Relaxed surfaces of Nb10O23 (C2/m)

Miller indices refer to the conventional cell with roughly a = 13.0 Å, b = 3.8 Å, c = 18.4 Å, beta = 97.5°. A slab's termination, or an adsorbate's site, needn't be the most stable one. Unless it was free, the lattice is the bulk crystal's, which may come from another functional.

A (001) slab (10 Nb and 23 O atoms, net moment 1.3 μB), relaxed in r2SCAN with the first 11 atoms held:
33
Lattice="3.8456 0 0 -1.9228 6.4767 0 0 0 31.0674" pbc="T T F"
Nb 1.923 4.531 11.855
O 0 1.897 13.469
O 1.923 4.523 13.628
Nb 0 1.893 15.264
O 0 0 15.534
O 1.923 2.395 15.497
O 0 4.082 15.57
Nb 1.923 4.584 15.803
O 0 1.954 17.44
O 1.923 4.58 17.598
Nb 0 1.946 19.212
O 1.923 2.34 7.276
O 0 4.008 7.287
O 1.923 6.404 7.317
Nb 0 1.823 7.698
Nb 1.923 4.499 7.793
O 0 1.834 9.48
O 1.923 4.512 9.54
Nb 0 1.84 11.523
O 1.923 2.347 11.503
O 0 4.054 11.582
O 1.923 6.416 11.567
O 0 0.061 19.5
O 1.923 2.423 19.485
Nb 1.923 4.637 19.545
O 0 4.13 19.564
O 0 1.965 21.528
O 1.923 4.643 21.588
Nb 0 1.977 23.275
Nb 1.923 4.654 23.37
O 0 0.073 23.751
O 1.923 2.469 23.78
O 0 4.137 23.792

A (20-1) slab (20 Nb and 46 O atoms, net moment 2.5 μB), relaxed in r2SCAN:
66
Lattice="3.8456 0 0 1.9228 18.736 0 0 0 29.5434" pbc="T T F"
O 3.846 12.001 7.786
O 1.923 14.193 7.833
Nb 1.923 12.328 8.098
O 1.923 17.592 8.892
O 3.846 15.674 9.031
Nb 1.923 15.687 9.088
O 1.923 0.662 9.558
O 1.923 11.263 9.755
Nb 3.846 0.531 9.855
O 3.846 2.531 9.871
O 1.923 4.492 10.306
Nb 3.846 4.226 10.646
O 3.846 6.364 10.786
O 1.923 14.979 10.851
O 1.923 8.57 11.12
Nb 3.846 8.017 11.479
O 3.846 0.029 11.639
Nb 1.923 10.908 11.593
O 3.846 10.286 11.839
O 1.923 12.568 12.195
O 3.846 3.91 12.457
Nb 1.923 14.731 12.72
O 3.846 14.343 13.137
O 1.923 16.465 13.135
O 3.846 7.828 13.338
O 1.923 9.996 13.587
Nb 1.923 18.583 13.565
O 3.846 1.613 13.914
O 3.846 18.244 13.973
Nb 3.846 9.86 14.203
Nb 3.846 3.695 14.398
O 1.923 13.883 14.739
O 1.923 3.411 14.804
O 3.846 5.499 14.753
O 3.846 11.795 14.791
Nb 3.846 13.599 15.146
Nb 3.846 7.434 15.341
O 3.846 15.681 15.63
O 1.923 17.786 15.57
O 1.923 7.298 15.956
Nb 3.846 17.448 15.979
O 3.846 9.466 16.206
O 1.923 0.829 16.409
O 3.846 2.951 16.406
Nb 1.923 2.563 16.824
O 3.846 13.384 17.086
O 1.923 4.726 17.348
O 3.846 7.009 17.705
O 3.846 17.266 17.905
Nb 1.923 6.386 17.95
Nb 3.846 9.277 18.064
O 1.923 8.724 18.424
O 1.923 2.315 18.692
O 3.846 10.93 18.758
Nb 3.846 13.069 18.898
O 1.923 12.802 19.238
O 3.846 14.763 19.672
Nb 3.846 16.763 19.688
O 1.923 6.031 19.788
O 1.923 16.632 19.985
Nb 1.923 1.607 20.456
O 3.846 1.62 20.512
O 3.846 18.438 20.652
Nb 1.923 4.966 21.445
O 1.923 3.101 21.71
O 3.846 5.293 21.757

A (110) slab (30 Nb and 69 O atoms, net moment 3.6 μB), relaxed in r2SCAN:
99
Lattice="6.7561 0 0 -2.2103 18.2776 0 0 0 25.001" pbc="T T F"
O 0.93 10.201 7.363
O 0.824 14.215 7.617
O 2.846 12.362 7.831
O 0.832 18.225 7.75
O 3.09 3.883 7.891
O 2.759 16.322 7.923
O 2.81 8.267 7.98
O 4.628 10.014 8.005
Nb 2.664 10.583 8.027
O 5.03 1.97 8.1
O 5.042 5.96 8.254
Nb 2.633 14.542 8.279
Nb 4.857 0.18 8.417
O 4.594 14.293 8.457
Nb 4.9 4.126 8.554
Nb 4.873 8.039 8.564
O -2.145 18.157 8.657
O 0.111 3.864 8.761
Nb -0.282 10.191 8.938
O 0.131 8.02 9.048
O -0.458 12.182 9.06
Nb -0.421 14.062 9.058
Nb -0.38 17.976 9.212
Nb 1.863 3.63 9.349
O -0.271 16.157 9.272
O 1.944 1.837 9.43
O 1.961 5.829 9.493
Nb 1.916 7.589 9.536
O 1.968 10.263 9.755
O 1.975 14.35 9.967
O 4.166 0.01 10.102
O 4.228 3.996 10.237
O 3.982 7.995 10.26
O -0.361 10.071 10.951
O -0.398 14.148 11.097
O -0.378 18.137 11.27
O 1.874 3.864 11.383
O 1.667 8.084 11.532
Nb 1.559 10.544 11.75
O 1.557 12.29 11.845
Nb 1.574 14.498 11.981
O 1.56 16.271 12.012
Nb 3.821 0.167 12.116
O 3.809 1.957 12.142
O 3.375 10.087 12.214
Nb 3.857 4.111 12.263
O 3.879 5.935 12.294
Nb 3.785 7.987 12.295
O 3.409 14.184 12.371
O 3.451 18.145 12.501
O 5.704 3.829 12.63
Nb 5.328 10.026 12.706
O 5.234 12.078 12.707
Nb -1.501 13.902 12.738
O 5.738 7.926 12.787
O -1.452 16.056 12.859
Nb -1.465 17.846 12.885
O 0.797 1.742 12.989
Nb 0.783 3.515 13.02
O 0.8 5.723 13.156
Nb 0.798 7.469 13.251
O 0.69 9.929 13.469
O 0.483 14.149 13.618
O 0.524 18.153 13.731
O 2.755 3.865 13.904
O 2.717 7.942 14.05
O 5.131 10.018 14.741
O 4.885 14.017 14.764
O -1.809 18.003 14.899
O 0.382 3.663 15.034
O 0.389 7.75 15.246
Nb 0.441 10.424 15.465
O 0.396 12.184 15.508
O 0.413 16.175 15.571
O 2.628 1.856 15.729
Nb 0.494 14.383 15.652
Nb 2.737 0.037 15.789
Nb 2.778 3.951 15.943
O 2.815 5.831 15.941
O 2.226 9.993 15.953
Nb 2.639 7.822 16.063
O 2.246 14.149 16.24
O 2.291 18.134 16.344
Nb 4.24 9.973 16.437
Nb 4.213 13.887 16.447
O 4.519 3.72 16.544
Nb 4.256 17.833 16.584
Nb -0.276 3.471 16.722
O 4.071 12.053 16.747
O 4.083 16.043 16.901
Nb -0.308 7.43 16.974
O 4.485 7.999 16.996
O -0.453 9.745 17.021
O 6.354 1.691 17.078
O -0.733 14.13 17.11
O -0.489 5.651 17.17
O -0.685 18.065 17.251
O 1.533 3.798 17.384
O 1.427 7.812 17.638

A (001) slab (10 Nb and 23 O atoms), relaxed in RPBE with the first 15 atoms held:
33
Lattice="3.8977 0 0 -1.9488 6.5268 0 0 0 33.5599" pbc="T T F"
O 0 1.895 6.05
Nb 0 1.881 7.756
O 1.949 2.473 8.066
O 0 4.168 8.128
O 1.949 6.429 8.053
Nb 1.949 4.59 8.558
O 0 1.946 10.215
O 1.949 4.633 10.321
Nb 0 1.96 11.985
O 0 0.05 12.29
O 1.949 2.454 12.275
O 0 4.173 12.358
Nb 1.949 4.678 12.567
O 0 1.93 14.283
O 1.949 4.712 14.405
Nb 0 1.959 16.033
O 0 0.083 16.536
O 1.949 2.266 16.526
O 0 4.049 16.501
Nb 1.949 4.572 16.506
O 1.949 4.115 18.622
Nb 1.949 6.143 18.619
O 1.949 0.15 18.703
O 0 1.925 18.674
Nb 1.949 2.256 19.187
O 1.949 5.975 20.769
O 1.949 2.319 20.935
Nb 1.949 6.056 22.555
O 0 6.501 22.958
O 0 1.65 23.067
O 1.949 4.233 23.109
Nb 1.949 2.247 23.404
O 1.949 2.219 25.109

A (001) slab (10 Nb and 23 O atoms), relaxed in RPBE with the first 18 atoms held:
33
Lattice="3.8977 0 0 -1.9488 6.5268 0 0 0 33.5599" pbc="T T F"
O 1.949 2.238 6.005
Nb 1.949 2.258 7.71
O 0 1.663 8.043
O 1.949 4.236 8.019
O 0 6.508 8.133
Nb 1.949 6.072 8.534
O 1.949 2.274 10.208
O 1.949 6.019 10.33
Nb 1.949 2.254 11.96
O 1.949 0.13 12.422
O 1.949 4.132 12.44
Nb 1.949 6.155 12.41
O 0 1.942 12.455
O 0 0.072 14.544
O 1.949 2.262 14.53
O 0 4.074 14.563
Nb 1.949 4.576 14.574
Nb 0 1.95 15.025
O 1.949 4.711 16.655
O 0 1.934 16.775
Nb 1.949 4.681 18.481
O 0 4.182 18.728
O 0 0.047 18.783
O 1.949 2.476 18.822
Nb 0 1.959 19.123
O 1.949 4.663 20.786
O 0 1.926 20.88
Nb 1.949 4.607 22.542
O 1.949 2.481 23.033
O 0 4.175 22.969
O 1.949 6.444 23.062
Nb 0 1.896 23.356
O 0 1.919 25.062

A (001) slab with H added as an adsorbate (1 H, 20 Nb and 46 O atoms), relaxed in RPBE with the first 36 atoms held:
67
Lattice="1.9488 6.5268 0 -7.7953 0 0 0 0 33.5599" pbc="T T F"
O -5.846 2.238 6.005
O -1.949 2.238 6.005
Nb -5.846 2.258 7.71
Nb -1.949 2.258 7.71
O -3.898 1.663 8.043
O 0 1.663 8.043
O -5.846 4.236 8.019
O -1.949 4.236 8.019
O -3.898 6.508 8.133
O 0 6.508 8.133
Nb -5.846 6.072 8.534
Nb -1.949 6.072 8.534
O -5.846 2.274 10.208
O -1.949 2.274 10.208
O -5.846 6.019 10.33
O -1.949 6.019 10.33
Nb -5.846 2.254 11.96
Nb -1.949 2.254 11.96
O -5.846 0.13 12.422
O -1.949 0.13 12.422
O -5.846 4.132 12.44
O -1.949 4.132 12.44
Nb -5.846 6.155 12.41
Nb -1.949 6.155 12.41
O -3.898 1.942 12.455
O 0 1.942 12.455
O -3.898 0.072 14.544
O 0 0.072 14.544
O -5.846 2.262 14.53
O -1.949 2.262 14.53
O -3.898 4.074 14.563
O 0 4.074 14.563
Nb -5.846 4.576 14.574
Nb -1.949 4.576 14.574
Nb -3.898 1.95 15.025
Nb 0 1.95 15.025
O -5.851 4.726 16.644
O -1.946 4.704 16.639
O -3.897 1.942 16.777
O -0.004 1.933 16.788
Nb -5.851 4.666 18.472
Nb -1.952 4.682 18.468
O -3.907 0.047 18.749
O -3.901 4.16 18.706
O -0.003 4.168 18.718
O -0.008 0.058 18.802
O -5.869 2.466 18.805
O -1.939 2.454 18.836
Nb -0.009 1.945 19.097
Nb -3.907 1.954 19.103
O -5.822 4.631 20.737
O -1.962 4.692 20.724
O -3.934 1.905 20.87
O 0.02 1.927 20.944
Nb -5.831 4.596 22.492
Nb -1.947 4.619 22.48
O -1.924 2.471 22.861
O -3.887 4.154 22.942
O 0.012 4.188 22.892
Nb 0.023 1.884 23.034
O -5.853 2.471 23.04
O -1.948 6.446 23.027
O -5.805 6.477 22.956
Nb -3.852 1.891 23.279
O -0.201 1.941 24.934
O -3.713 1.923 24.995
H -0.99 1.936 25.5

A (001) slab with H added as an adsorbate (1 H, 20 Nb and 46 O atoms), relaxed in RPBE with the first 30 atoms held:
67
Lattice="1.9488 6.5268 0 -7.7953 0 0 0 0 33.5599" pbc="T T F"
O -3.898 1.895 6.05
O 0 1.895 6.05
Nb -3.898 1.881 7.756
Nb 0 1.881 7.756
O -5.846 2.473 8.066
O -1.949 2.473 8.066
O -3.898 4.168 8.128
O 0 4.168 8.128
O -5.846 6.429 8.053
O -1.949 6.429 8.053
Nb -5.846 4.59 8.558
Nb -1.949 4.59 8.558
O -3.898 1.946 10.215
O 0 1.946 10.215
O -5.846 4.633 10.321
O -1.949 4.633 10.321
Nb -3.898 1.96 11.985
Nb 0 1.96 11.985
O -3.898 0.05 12.29
O 0 0.05 12.29
O -5.846 2.454 12.275
O -1.949 2.454 12.275
O -3.898 4.173 12.358
O 0 4.173 12.358
Nb -5.846 4.678 12.567
Nb -1.949 4.678 12.567
O -3.898 1.93 14.283
O 0 1.93 14.283
O -5.846 4.712 14.405
O -1.949 4.712 14.405
Nb -3.897 1.96 16.033
Nb 0.002 1.959 16.032
O -3.903 0.085 16.529
O 0.01 0.081 16.524
O -5.846 2.267 16.547
O -1.946 2.262 16.534
O -3.894 4.038 16.499
O -0.001 4.039 16.498
Nb -5.845 4.568 16.506
Nb -1.947 4.575 16.506
O -5.847 4.112 18.639
O -1.946 4.123 18.62
Nb -5.846 6.147 18.6
Nb -1.944 6.151 18.609
O -5.843 0.177 18.721
O -1.946 0.168 18.691
O -3.905 1.928 18.688
O 0.011 1.922 18.701
Nb -5.843 2.264 19.201
Nb -1.951 2.266 19.185
O -5.858 5.979 20.729
O -1.92 5.993 20.747
O -1.966 2.332 20.939
O -5.822 2.322 20.998
Nb -5.843 6.089 22.506
Nb -1.935 6.065 22.533
O -5.84 0.008 22.896
O 0.033 1.682 22.944
O -1.938 0.026 22.962
O -5.839 4.211 23.049
O -3.916 1.699 23.092
O -1.933 4.257 23.088
Nb -5.831 2.286 23.18
Nb -1.919 2.268 23.366
O -6.008 2.194 25.076
O -1.784 2.25 25.081
H -6.809 2.241 25.625
